Relaxed structures: C2/m NbAs2(001) on P63/mmc MnSb(10-10)

6 cells of NbAs2(001) on 4 of MnSb(10-10), with [010] along [2-42-3]; the film is strained by +1.1% and −1.6% in the plane and +0.2% along its normal. The learned potential PET-MAD placed the film on the substrate, for up to three pairs of terminations. DFT then relaxed up to 6 Å on each side of the interface, with the rest of the substrate held and the rest of the film rigid, and the same atoms of each slab alone.

The interface (48 As, 32 Mn, 24 Nb and 32 Sb atoms), relaxed in r2SCAN+rVV10:
136
Lattice="8.2493 5.7632 0 -8.2493 5.7632 0 0 0 40.32" pbc="T T F"
Sb 0 1.441 6.804
Sb -4.125 7.204 6.804
Sb 0 7.204 6.804
Sb 4.125 7.204 6.804
Mn -2.062 2.882 7.995
Mn 2.062 2.882 7.995
Mn -6.187 5.763 7.995
Mn -2.062 5.763 7.995
Mn 2.062 5.763 7.995
Mn 6.187 5.763 7.995
Mn -2.062 8.645 7.995
Mn 2.062 8.645 7.995
Sb -4.125 4.322 9.185
Sb 0 4.322 9.185
Sb 4.125 4.322 9.185
Sb 0 10.086 9.185
Sb -2.062 1.441 10.376
Sb 2.062 1.441 10.376
Sb -2.062 7.204 10.376
Sb 2.062 7.204 10.376
Mn 0 0 11.566
Mn -4.125 2.882 11.566
Mn 0 2.882 11.566
Mn 4.125 2.882 11.566
Mn -4.125 5.763 11.566
Mn 0 5.763 11.566
Mn 4.125 5.763 11.566
Mn 0 8.645 11.566
Sb -6.187 4.322 12.757
Sb -2.062 4.322 12.757
Sb 2.062 4.322 12.757
Sb 6.187 4.322 12.757
Sb 0 1.441 13.948
Sb -4.125 7.204 13.948
Sb 0 7.204 13.948
Sb 4.125 7.204 13.948
Mn -2.089 2.882 15.133
Mn 2.075 2.862 15.146
Mn 2.02 5.744 15.123
Mn -6.154 5.772 15.149
Mn 6.19 5.763 15.087
Mn 2.067 8.661 15.126
Mn -2.054 5.736 15.154
Mn -2.049 8.641 15.167
Sb 4.125 4.373 16.278
Sb 0.002 10.172 16.297
Sb 0.002 4.199 16.353
Sb -4.132 4.338 16.434
Sb -2.02 1.424 17.444
Sb 1.967 7.183 17.447
Sb -2.052 7.152 17.519
Sb -6.132 7.164 17.55
Mn 4.191 2.947 18.544
Mn -0.027 5.626 18.624
Mn 4.022 5.804 18.638
Mn 0.001 8.743 18.559
Mn 0.033 0.041 18.817
Mn 3.981 8.532 18.768
Mn 0.074 2.764 19.006
Mn -4.018 5.767 18.982
Sb 2.254 4.247 20.033
Sb 6.132 4.344 20.029
Sb -2.15 4.02 20.135
Sb -6.232 4.436 20.092
As 5.391 6.926 20.484
As -3.988 7.683 20.74
As 2.927 7.264 20.87
As -0.485 8.066 20.867
As 0.772 1.181 21.146
As -0.029 5.649 21.081
Nb 0.522 10.415 22.639
Nb -0.845 3.7 22.717
Nb 1.939 5.569 22.723
Nb -5.099 6.558 22.675
Nb -2.249 8.493 22.659
Nb 4.626 7.551 22.832
As -1.069 1.056 23.326
As -5.216 3.96 23.34
As 4.458 4.897 23.32
As -2.465 5.867 23.335
As 1.702 2.99 23.363
As 0.399 7.744 23.495
As -3.991 7.975 24.74
As -1.204 9.918 24.733
As -2.55 3.229 24.794
As 0.168 5.123 24.77
As -6.757 6.063 24.761
As 2.918 7.028 24.817
Nb -0.031 2.503 25.394
Nb 2.72 4.422 25.407
Nb -4.165 5.39 25.393
Nb 5.47 6.329 25.413
Nb -1.426 7.305 25.386
Nb 1.35 9.244 25.428
As -0.915 0.828 27.285
As 1.835 2.749 27.285
As -5.04 3.71 27.285
As 4.584 4.67 27.285
As -2.29 5.631 27.285
As 0.46 7.552 27.285
As -0.876 3.707 27.66
As 1.873 5.628 27.66
As -5.001 6.589 27.66
As 4.623 7.549 27.66
As -2.251 8.51 27.66
As 0.499 10.431 27.66
Nb -1.754 2.03 29.527
Nb 0.996 3.951 29.527
Nb -5.879 4.912 29.527
Nb 3.745 5.872 29.527
Nb -3.129 6.833 29.527
Nb -0.379 8.754 29.527
As 0.798 1.331 30.126
As 3.548 3.253 30.126
As -3.326 4.213 30.126
As 6.298 5.174 30.126
As -0.577 6.134 30.126
As 2.173 8.055 30.126
As -0.662 3.393 31.674
As 2.088 5.314 31.674
As -4.786 6.274 31.674
As 4.838 7.235 31.674
As -2.037 8.195 31.674
As 0.713 10.116 31.674
Nb -0.859 0.762 32.215
Nb 1.891 2.683 32.215
Nb -4.983 3.643 32.215
Nb 4.641 4.604 32.215
Nb -2.234 5.564 32.215
Nb 0.516 7.486 32.215
As -2.763 3.387 33.648
As -0.013 5.309 33.648
As -6.887 6.269 33.648
As 2.737 7.229 33.648
As -4.138 8.19 33.648
As -1.388 10.111 33.648

The strained slab of C2/m NbAs2(001) alone (48 As and 24 Nb atoms), relaxed in r2SCAN+rVV10:
72
Lattice="8.2493 5.7632 0 -8.2493 5.7632 0 0 0 26.88" pbc="T T F"
As 5.155 7.841 6.758
As 3.109 6.802 7.034
As 0.043 4.958 7.284
As -0.502 8.687 7.549
As 3.675 2.908 7.713
As 0.777 1.02 7.791
Nb 1.86 5.402 9.002
Nb -0.848 3.5 9.075
Nb -5.153 6.526 9.171
Nb 4.57 7.314 9.169
Nb -2.454 8.352 9.155
Nb 0.457 10.37 9.197
As -2.568 5.721 9.628
As -1.143 0.924 9.7
As -5.251 3.834 9.681
As 0.308 7.548 9.701
As 1.611 2.872 9.767
As 4.38 4.761 9.793
As 0.098 4.977 11.091
As -2.651 3.053 11.171
As 2.836 6.885 11.183
As -1.29 9.777 11.176
As -6.742 5.961 11.272
As -4.069 7.83 11.254
Nb -1.494 7.161 11.72
Nb -0.098 2.375 11.804
Nb 2.626 4.291 11.803
Nb -4.215 5.225 11.8
Nb 1.266 9.085 11.752
Nb 5.395 6.209 11.872
As 1.76 2.603 13.681
As 4.509 4.524 13.681
As -2.365 5.484 13.681
As 7.259 6.445 13.681
As 0.385 7.405 13.681
As 3.135 9.326 13.681
As -0.951 3.56 14.056
As 1.799 5.481 14.056
As -5.076 6.442 14.056
As 4.548 7.402 14.056
As -2.326 8.363 14.056
As 0.424 10.284 14.056
Nb -1.829 1.883 15.923
Nb 0.921 3.804 15.923
Nb -5.954 4.765 15.923
Nb 3.67 5.725 15.923
Nb -3.204 6.686 15.923
Nb -0.454 8.607 15.923
As 0.723 1.185 16.522
As 3.473 3.106 16.522
As -3.401 4.066 16.522
As 6.223 5.027 16.522
As -0.652 5.987 16.522
As 2.098 7.908 16.522
As -0.737 3.246 18.07
As 2.013 5.167 18.07
As -4.861 6.127 18.07
As 4.763 7.088 18.07
As -2.112 8.048 18.07
As 0.638 9.969 18.07
Nb 1.816 2.536 18.611
Nb 4.566 4.457 18.611
Nb -2.309 5.418 18.611
Nb 7.316 6.378 18.611
Nb 0.441 7.339 18.611
Nb 3.191 9.26 18.611
As -2.838 3.24 20.044
As -0.088 5.162 20.044
As -6.962 6.122 20.044
As 2.662 7.083 20.044
As -4.213 8.043 20.044
As -1.463 9.964 20.044

The interface (48 As, 32 Mn, 24 Nb and 32 Sb atoms), relaxed in r2SCAN+rVV10:
136
Lattice="8.2493 5.7632 0 -8.2493 5.7632 0 0 0 40.32" pbc="T T F"
Sb 0 1.441 6.834
Sb -4.125 7.204 6.834
Sb 0 7.204 6.834
Sb 4.125 7.204 6.834
Mn -2.062 2.882 8.024
Mn 2.062 2.882 8.024
Mn -6.187 5.763 8.024
Mn -2.062 5.763 8.024
Mn 2.062 5.763 8.024
Mn 6.187 5.763 8.024
Mn -2.062 8.645 8.024
Mn 2.062 8.645 8.024
Sb -4.125 4.322 9.215
Sb 0 4.322 9.215
Sb 4.125 4.322 9.215
Sb 0 10.086 9.215
Sb -2.062 1.441 10.406
Sb 2.062 1.441 10.406
Sb -2.062 7.204 10.406
Sb 2.062 7.204 10.406
Mn 0 0 11.597
Mn -4.125 2.882 11.597
Mn 0 2.882 11.597
Mn 4.125 2.882 11.597
Mn -4.125 5.763 11.597
Mn 0 5.763 11.597
Mn 4.125 5.763 11.597
Mn 0 8.645 11.597
Sb -6.187 4.322 12.787
Sb -2.062 4.322 12.787
Sb 2.062 4.322 12.787
Sb 6.187 4.322 12.787
Sb 0 1.441 13.978
Sb -4.125 7.204 13.978
Sb 0 7.204 13.978
Sb 4.125 7.204 13.978
Mn 2.084 2.893 15.145
Mn -2.063 2.876 15.158
Mn -6.214 5.75 15.17
Mn 6.201 5.745 15.154
Mn -2.057 5.779 15.165
Mn 2.079 5.777 15.189
Mn 2.048 8.649 15.184
Mn -2.068 8.661 15.179
Sb -4.109 4.322 16.298
Sb 0.003 4.304 16.303
Sb 4.126 4.376 16.419
Sb -0.006 10.039 16.434
Sb 2.055 1.474 17.503
Sb 6.094 7.145 17.51
Sb -1.975 7.247 17.555
Sb 2.111 7.243 17.6
Mn -0.097 2.724 18.648
Mn -4.091 5.816 18.558
Mn 0.068 5.768 18.588
Mn -4.073 3 18.741
Mn 8.188 5.796 18.732
Mn -4.08 8.632 18.716
Mn 4.125 5.904 19.089
Mn 0.068 8.411 19.245
Sb -1.941 4.451 19.672
Sb 1.821 4.192 19.807
Sb -6.161 4.495 19.763
Sb 6.198 4.349 19.917
As -4.228 7.09 20.721
Nb 1.442 1.443 21.052
As 4.393 7.817 21.083
Nb -0.306 6.016 21.509
Nb 3.962 3.707 21.571
Nb -3.885 4.784 21.694
Nb 2.006 8.427 21.918
Nb 6.301 6.278 22.033
As -0.411 3.212 22.106
As 0.43 10.74 22.09
As 2.187 5.716 22.16
As -1.778 8.14 22.254
As 2.186 2.633 23.392
As -2.077 5.551 23.528
As 4.966 4.751 23.74
As -4.748 3.615 23.807
As 0.634 7.43 23.807
As -0.533 0.816 24.098
Nb -2.145 2.918 24.218
Nb 0.521 4.842 24.175
Nb -6.266 5.838 24.199
Nb -3.543 7.732 24.176
Nb -0.814 9.709 24.237
Nb 3.339 6.782 24.259
As -0.329 3.234 26.105
As 2.405 5.123 26.075
As -4.423 6.111 26.083
As 5.19 7.069 26.124
As -1.731 8.005 26.086
As 1.084 9.957 26.095
As 1.124 1.241 26.487
As 3.874 3.162 26.487
As -3.001 4.123 26.487
As 6.624 5.083 26.487
As -0.251 6.044 26.487
As 2.499 7.965 26.487
Nb -1.135 4.374 28.363
Nb 1.615 6.295 28.363
Nb -5.26 7.256 28.363
Nb 4.365 8.216 28.363
Nb -2.51 9.177 28.363
Nb 0.24 11.098 28.363
As -1.332 1.75 28.935
As 1.418 3.671 28.935
As -5.457 4.631 28.935
As 4.167 5.592 28.935
As -2.707 6.553 28.935
As 0.043 8.474 28.935
As 1.334 0.931 30.493
As 4.084 2.853 30.493
As -2.791 3.813 30.493
As 6.833 4.774 30.493
As -0.041 5.734 30.493
As 2.709 7.655 30.493
Nb -0.242 3.115 31.008
Nb 2.507 5.036 31.008
Nb -4.367 5.997 31.008
Nb 5.257 6.957 31.008
Nb -1.617 7.918 31.008
Nb 1.133 9.839 31.008
As -1.157 1.5 33.032
As 1.593 3.421 33.032
As -5.281 4.382 33.032
As 4.343 5.343 33.032
As -2.532 6.303 33.032
As 0.218 8.224 33.032
As -0.762 3.86 33.501
As 1.988 5.781 33.501
As -4.887 6.742 33.501
As 4.737 7.702 33.501
As -2.137 8.663 33.501
As 0.613 10.584 33.501

The strained slab of C2/m NbAs2(001) alone (48 As and 24 Nb atoms), relaxed in r2SCAN+rVV10:
72
Lattice="8.2493 5.7632 0 -8.2493 5.7632 0 0 0 25.6" pbc="T T F"
As -2.124 2.943 6.816
As 0.625 4.863 6.816
As -6.251 5.822 6.816
As 3.376 6.785 6.816
As -3.498 7.745 6.816
As -0.747 9.668 6.816
Nb 0.356 2.327 7.421
Nb 3.106 4.248 7.421
Nb -3.768 5.208 7.421
Nb 5.857 6.169 7.421
Nb -1.018 7.13 7.421
Nb 1.732 9.05 7.421
As -0.523 0.668 9.095
As 2.227 2.589 9.094
As -4.647 3.55 9.095
As 4.977 4.51 9.094
As -1.898 5.471 9.094
As 0.852 7.391 9.095
Nb -2.084 2.835 9.48
Nb 0.666 4.756 9.48
Nb -6.209 5.717 9.48
Nb 3.416 6.677 9.48
Nb -3.459 7.638 9.48
Nb -0.709 9.559 9.48
As -0.259 3.144 11.379
As 2.49 5.065 11.379
As -4.384 6.025 11.379
As 5.24 6.986 11.379
As -1.634 7.946 11.379
As 1.116 9.867 11.379
As 1.175 1.17 11.773
As 3.924 3.091 11.773
As -2.95 4.052 11.773
As 6.674 5.013 11.773
As -0.2 5.973 11.773
As 2.549 7.894 11.773
Nb -1.084 4.303 13.649
Nb 1.665 6.224 13.649
Nb -5.209 7.185 13.649
Nb 4.415 8.145 13.649
Nb -2.459 9.106 13.649
Nb 0.29 11.027 13.649
As -1.281 1.679 14.221
As 1.468 3.6 14.221
As -5.406 4.561 14.221
As 4.218 5.521 14.221
As -2.656 6.481 14.221
As 0.094 8.403 14.221
As -2.74 3.742 15.779
As 0.01 5.663 15.779
As -6.865 6.624 15.779
As 2.759 7.584 15.779
As -4.115 8.545 15.779
As -1.365 10.466 15.779
Nb -0.192 3.044 16.294
Nb 2.558 4.965 16.294
Nb -4.316 5.926 16.294
Nb 5.308 6.886 16.294
Nb -1.567 7.847 16.294
Nb 1.183 9.768 16.294
As -1.106 1.429 18.318
As 1.644 3.35 18.318
As -5.231 4.311 18.318
As 4.393 5.271 18.318
As -2.481 6.232 18.318
As 0.269 8.153 18.318
As -0.712 3.789 18.787
As 2.038 5.71 18.787
As -4.836 6.67 18.787
As 4.788 7.631 18.787
As -2.086 8.592 18.787
As 0.663 10.513 18.787

The interface (48 As, 32 Mn, 24 Nb and 32 Sb atoms), relaxed in r2SCAN+rVV10:
136
Lattice="8.2493 5.7632 0 -8.2493 5.7632 0 0 0 40.32" pbc="T T F"
Sb 0 1.441 6.751
Sb -4.125 7.204 6.751
Sb 0 7.204 6.751
Sb 4.125 7.204 6.751
Mn -2.062 2.882 7.942
Mn 2.062 2.882 7.942
Mn -6.187 5.763 7.942
Mn -2.062 5.763 7.942
Mn 2.062 5.763 7.942
Mn 6.187 5.763 7.942
Mn -2.062 8.645 7.942
Mn 2.062 8.645 7.942
Sb -4.125 4.322 9.133
Sb 0 4.322 9.133
Sb 4.125 4.322 9.133
Sb 0 10.086 9.133
Sb -2.062 1.441 10.323
Sb 2.062 1.441 10.323
Sb -2.062 7.204 10.323
Sb 2.062 7.204 10.323
Mn 0 0 11.514
Mn -4.125 2.882 11.514
Mn 0 2.882 11.514
Mn 4.125 2.882 11.514
Mn -4.125 5.763 11.514
Mn 0 5.763 11.514
Mn 4.125 5.763 11.514
Mn 0 8.645 11.514
Sb -6.187 4.322 12.705
Sb -2.062 4.322 12.705
Sb 2.062 4.322 12.705
Sb 6.187 4.322 12.705
Sb 0 1.441 13.896
Sb -4.125 7.204 13.896
Sb 0 7.204 13.896
Sb 4.125 7.204 13.896
Mn -2.066 2.891 15.06
Mn 2.054 2.884 15.076
Mn -6.18 5.775 15.107
Mn -2.064 5.782 15.099
Mn 2.071 5.761 15.083
Mn 6.17 5.757 15.061
Mn -2.067 8.634 15.097
Mn 2.077 8.652 15.09
Sb 0.002 4.339 16.23
Sb -0.004 10.082 16.24
Sb 4.114 4.26 16.283
Sb -4.106 4.361 16.296
Sb -2.032 1.431 17.396
Sb 2.104 1.505 17.488
Sb 2.067 7.191 17.478
Sb -2.114 7.262 17.524
Mn 4.097 5.665 18.539
Mn 0.015 0.029 18.561
Mn -4.018 2.884 18.569
Mn 0.013 2.967 18.566
Mn -0.049 5.788 18.613
Mn -0.009 8.592 18.655
Mn -4.046 5.839 18.83
Mn 4.053 2.844 19.024
Sb -6.139 4.317 19.507
Sb -1.978 10.115 19.646
Sb -2.015 4.288 19.842
Sb 1.965 4.457 19.837
As 0.017 1.551 20.489
As 4.36 7.075 20.451
As -4.351 6.894 21.224
As -0.337 7.691 21.567
As 1.55 9.329 21.942
As 6.287 7.051 21.952
As 0.847 5.594 22.236
As -0.987 10.594 22.296
As 1.742 1.337 22.433
As 4.455 3.315 22.464
As 3.298 7.761 22.491
As -2.318 4.342 22.557
Nb -2.974 2.299 24.127
Nb -0.237 4.156 24.11
Nb -7.172 5.085 24.056
Nb -4.394 7.075 24.07
Nb -1.637 8.871 24.053
Nb 2.503 6.008 24.173
As -0.439 1.541 24.722
As -4.602 4.434 24.69
As 5.063 5.352 24.724
As -1.826 6.306 24.722
As 2.323 3.417 24.761
As 0.932 8.206 24.763
As -0.597 10.357 26.132
As -1.954 3.663 26.203
As 0.776 5.577 26.18
As -6.088 6.524 26.157
As 3.548 7.5 26.196
As -3.337 8.452 26.159
Nb 0.59 2.957 26.789
Nb 3.339 4.878 26.789
Nb -3.535 5.839 26.789
Nb 6.089 6.799 26.789
Nb -0.785 7.76 26.789
Nb 1.964 9.681 26.789
As -0.297 1.291 28.668
As 2.453 3.212 28.668
As -4.422 4.173 28.668
As 5.202 5.133 28.668
As -1.672 6.094 28.668
As 1.078 8.015 28.668
As -2.989 2.182 29.057
As -0.239 4.103 29.057
As -7.114 5.063 29.057
As 2.51 6.024 29.057
As -4.364 6.984 29.057
As -1.614 8.905 29.057
Nb -1.157 2.5 30.997
Nb 1.593 4.421 30.997
Nb -5.282 5.381 30.997
Nb 4.343 6.342 30.997
Nb -2.532 7.302 30.997
Nb 0.218 9.223 30.997
As 1.443 1.734 31.156
As 4.193 3.655 31.156
As -2.682 4.616 31.156
As 6.942 5.576 31.156
As 0.068 6.537 31.156
As 2.818 8.458 31.156
Nb 0.214 0.563 33.051
Nb 2.964 2.484 33.051
Nb -3.911 3.444 33.051
Nb 5.713 4.405 33.051
Nb -1.161 5.365 33.051
Nb 1.589 7.287 33.051
As 0.343 3.265 33.384
As 3.092 5.186 33.384
As -3.782 6.147 33.384
As 5.842 7.107 33.384
As -1.032 8.068 33.384
As 1.718 9.989 33.384

The strained slab of C2/m NbAs2(001) alone (48 As and 24 Nb atoms), relaxed in r2SCAN+rVV10:
72
Lattice="8.2493 5.7632 0 -8.2493 5.7632 0 0 0 25.6" pbc="T T F"
As 0.139 3.735 6.926
As 2.889 5.657 6.926
As -3.986 6.617 6.926
As 5.639 7.578 6.926
As -1.235 8.538 6.926
As 1.514 10.46 6.926
As -2.224 4.184 7.475
As 0.525 6.105 7.475
As -6.349 7.067 7.475
As 3.276 8.027 7.475
As -3.599 8.987 7.475
As -0.849 10.908 7.475
Nb -3.082 2.492 9.409
Nb -0.332 4.413 9.409
Nb -7.207 5.374 9.409
Nb 2.417 6.334 9.409
Nb -4.457 7.295 9.409
Nb -1.707 9.216 9.409
As -0.525 1.781 9.978
As 2.225 3.702 9.978
As -4.649 4.662 9.978
As 4.975 5.623 9.978
As -1.899 6.583 9.978
As 0.85 8.505 9.978
As -2.031 3.901 11.488
As 0.719 5.822 11.488
As -6.155 6.783 11.488
As 3.469 7.744 11.488
As -3.406 8.704 11.488
As -0.656 10.625 11.488
Nb 0.519 3.205 12.063
Nb 3.269 5.127 12.063
Nb -3.606 6.087 12.063
Nb 6.018 7.048 12.063
Nb -0.856 8.008 12.063
Nb 1.894 9.929 12.063
As -0.368 1.539 13.941
As 2.382 3.461 13.941
As -4.492 4.421 13.941
As 5.132 5.381 13.941
As -1.743 6.342 13.941
As 1.007 8.263 13.941
As -3.06 2.43 14.331
As -0.31 4.351 14.331
As -7.185 5.312 14.331
As 2.44 6.272 14.331
As -4.435 7.233 14.331
As -1.685 9.154 14.331
Nb -1.228 2.748 16.27
Nb 1.522 4.669 16.27
Nb -5.352 5.63 16.27
Nb 4.272 6.59 16.27
Nb -2.603 7.551 16.27
Nb 0.147 9.472 16.27
As 1.372 1.983 16.43
As 4.122 3.904 16.43
As -2.753 4.864 16.43
As 6.872 5.825 16.43
As -0.003 6.785 16.43
As 2.747 8.706 16.43
Nb 0.143 0.811 18.325
Nb 2.893 2.732 18.325
Nb -3.982 3.693 18.325
Nb 5.643 4.653 18.325
Nb -1.232 5.614 18.325
Nb 1.518 7.535 18.325
As 0.272 3.514 18.658
As 3.022 5.435 18.658
As -3.853 6.395 18.658
As 5.772 7.356 18.658
As -1.103 8.316 18.658
As 1.647 10.238 18.658
